Relaxed crystal structures

LiAuO2 (Pmmm), relaxed in r2SCAN:
{"group": "Pmmm", "cell": {"a": 3.034, "b": 3.095, "c": 5.283}, "sites": [["Au", "1a", 0, 0, 0], ["Li", "1h", 0.5, 0.5, 0.5], ["O", "2s", 0.5, 0, 0.2511]]}
